Relaxed crystal structures

KFe(CN)3 (Fm-3m), relaxed in r2SCAN+rVV10:
{"group": "Fm-3m", "cell": {"a": 9.884}, "sites": [["Fe", "4a", 0, 0, 0], ["Fe", "4b", 0.5, 0.5, 0.5], ["K", "8c", 0.25, 0.25, 0.25], ["C", "24e", 0.1896, 0, 0], ["N", "24e", 0.3078, 0, 0]]}

KBe2CN3 (Cmcm), relaxed in r2SCAN+rVV10:
{"group": "Cmcm", "cell": {"a": 7.987, "b": 4.576, "c": 10.26}, "sites": [["K", "4a", 0, 0, 0], ["Be", "8g", 0.1685, 0.7755, 0.25], ["C", "4c", 0, 0.2802, 0.25], ["N", "4c", 0, 0.5782, 0.25], ["N", "8g", 0.1476, 0.1288, 0.25]]}

K2Be5C3N8 (Pmm2), relaxed in r2SCAN+rVV10:
{"group": "Pmm2", "cell": {"a": 10.393, "b": 5.148, "c": 4.588}, "sites": [["K", "2f", 0.2435, 0.5, 0.645], ["C", "1a", 0, 0, -0.0169], ["C", "2e", 0.3808, 0, 0.4993], ["Be", "2e", 0.1247, 0, 0.4822], ["Be", "2e", 0.2498, 0, 0.9941], ["Be", "1c", 0.5, 0, 0.986], ["N", "1a", 0, 0, 0.2783], ["N", "2e", 0.1137, 0, 0.8337], ["N", "2e", 0.2712, 0, 0.341], ["N", "1c", 0.5, 0, 0.3491], ["N", "2e", 0.3753, 0, 0.7908]]}

K2Be5C3N8 (P1), relaxed in r2SCAN+rVV10:
{"group": "P1", "cell": {"a": 10.39, "b": 4.578, "c": 5.725, "alpha": 89.86, "beta": 63.71, "gamma": 90.02}, "sites": [["K", "1a", 0.123, 0.672, 0.5], ["K", "1a", 0.6439, 0.611, 0.5335], ["C", "1a", 0.0113, 0.9588, -0.0038], ["C", "1a", 0.3841, 0.4705, 0.0249], ["C", "1a", 0.6175, 0.4701, 0.0516], ["Be", "1a", 0.1402, 0.4558, -0.0096], ["Be", "1a", 0.8804, 0.4558, 0.0106], ["Be", "1a", 0.2645, 0.965, -0.0129], ["Be", "1a", 0.7526, 0.9639, 0.0291], ["Be", "1a", 0.496, 0.9576, 0.0571], ["N", "1a", 0.0146, 0.2556, -0.0196], ["N", "1a", 0.1266, 0.8087, -0.0127], ["N", "1a", 0.894, 0.8081, 0.0123], ["N", "1a", 0.2781, 0.3119, 0.0156], ["N", "1a", 0.7284, 0.3117, 0.0426], ["N", "1a", 0.5002, 0.3199, 0.0414], ["N", "1a", 0.3827, 0.7629, 0.0163], ["N", "1a", 0.6184, 0.7621, 0.0664]]}
